Relaxed crystal structures

Li2Sr2Sn3 (Cmcm), relaxed in r2SCAN:
{"group": "Cmcm", "cell": {"a": 4.884, "b": 21.055, "c": 7.708}, "sites": [["Li", "8f", 0, 0.1908, 0.062], ["Sr", "4c", 0, 0.3385, 0.25], ["Sr", "4c", 0, 0.5557, 0.25], ["Sn", "4c", 0, 0.7214, 0.25], ["Sn", "8f", 0, 0.0626, 0.5667]]}

Sr2PdSn6 (P-3m1), relaxed in r2SCAN:
{"group": "P-3m1", "cell": {"a": 6.777, "c": 6.105}, "sites": [["Sr", "2d", "1/3", "2/3", 0.1634], ["Pd", "1a", 0, 0, 0], ["Sn", "6i", 0.1717, 0.8283, 0.6873]]}

Sr2PdSn6 (Cmce), relaxed in r2SCAN:
{"group": "Cmce", "cell": {"a": 9.097, "b": 8.99, "c": 25.134}, "sites": [["Sr", "16g", 0.2497, 0.3746, 0.0846], ["Pd", "8f", 0, 0.1237, 0.1415], ["Sn", "16g", 0.2656, 0.1242, 0.1933], ["Sn", "8f", 0, 0.1245, 0.4654], ["Sn", "8f", 0, 0.3569, 0.3072], ["Sn", "8f", 0, 0.3909, 0.1928], ["Sn", "8f", 0, 0.1257, 0.0345]]}

Sr2PdSn6 (Cmce), relaxed in PBEsol:
{"group": "Cmce", "cell": {"a": 8.991, "b": 8.918, "c": 24.804}, "sites": [["Sr", "16g", 0.2504, 0.375, 0.0838], ["Pd", "8f", 0, 0.125, 0.1401], ["Sn", "16g", 0.2646, 0.1252, 0.1926], ["Sn", "8f", 0, 0.122, 0.4629], ["Sn", "8f", 0, 0.359, 0.3079], ["Sn", "8f", 0, 0.3912, 0.1921], ["Sn", "8f", 0, 0.1283, 0.0334]]}

SrNi4Sn2 (I4/mcm), relaxed in r2SCAN:
{"group": "I4/mcm", "cell": {"a": 7.839, "c": 7.718}, "sites": [["Sr", "4a", 0, 0, 0.25], ["Ni", "16l", 0.1345, 0.6345, 0.1615], ["Sn", "8h", 0.3392, 0.8392, 0]]}

SrNi4Sn2 (I4/mcm), relaxed in PBEsol:
{"group": "I4/mcm", "cell": {"a": 7.773, "c": 7.698}, "sites": [["Sr", "4a", 0, 0, 0.25], ["Ni", "16l", 0.1358, 0.6358, 0.1624], ["Sn", "8h", 0.3399, 0.8399, 0]]}

SrCd4Sn2 (Cmmm), relaxed in r2SCAN:
{"group": "Cmmm", "cell": {"a": 4.64, "b": 17.224, "c": 4.606}, "sites": [["Sr", "2a", 0, 0, 0], ["Cd", "4i", 0, 0.306, 0], ["Cd", "4j", 0, 0.1878, 0.5], ["Sn", "4j", 0, 0.4151, 0.5]]}

SrCd4Sn2 (P42/mnm), relaxed in r2SCAN:
{"group": "P4_2/mnm", "cell": {"a": 8.971, "c": 4.626}, "sites": [["Sr", "2b", 0, 0, 0.5], ["Cd", "8i", 0.0848, 0.3408, 0], ["Sn", "4g", 0.2112, 0.7888, 0]]}

Sr3PtSn3 (C2/m), relaxed in r2SCAN:
{"group": "C2/m", "cell": {"a": 11.837, "b": 4.826, "c": 15.813, "beta": 109.9}, "sites": [["Sr", "4i", 0.0265, 0, 0.3858], ["Sr", "4i", 0.0994, 0, 0.9193], ["Sr", "4i", 0.2438, 0, 0.2374], ["Pt", "4i", 0.2541, 0, 0.6069], ["Sn", "4i", 0.343, 0, 0.4622], ["Sn", "4i", 0.3882, 0, 0.9218], ["Sn", "4i", 0.4592, 0, 0.7591]]}

Sr3PtSn3 (Imm2), relaxed in r2SCAN:
{"group": "Imm2", "cell": {"a": 4.928, "b": 4.609, "c": 19.846}, "sites": [["Sr", "2a", 0, 0, 0], ["Sr", "2b", 0, 0.5, 0.1718], ["Sr", "2b", 0, 0.5, 0.8129], ["Pt", "2a", 0, 0, 0.5702], ["Sn", "2a", 0, 0, 0.4395], ["Sn", "2b", 0, 0.5, 0.6344], ["Sn", "2b", 0, 0.5, 0.3492]]}

Sr3Al2Sn2 (Immm), relaxed in r2SCAN:
{"group": "Immm", "cell": {"a": 4.492, "b": 4.989, "c": 19.94}, "sites": [["Sr", "2a", 0, 0, 0], ["Sr", "4j", 0.5, 0, 0.1824], ["Al", "4i", 0, 0, 0.4367], ["Sn", "4j", 0.5, 0, 0.3592]]}

Li2Sr3Sn2 (Immm), relaxed in r2SCAN:
{"group": "Immm", "cell": {"a": 4.934, "b": 4.643, "c": 21.382}, "sites": [["Sr", "2a", 0, 0, 0], ["Sr", "4j", 0.5, 0, 0.1811], ["Sn", "4i", 0, 0, 0.4338], ["Li", "4j", 0.5, 0, 0.3728]]}
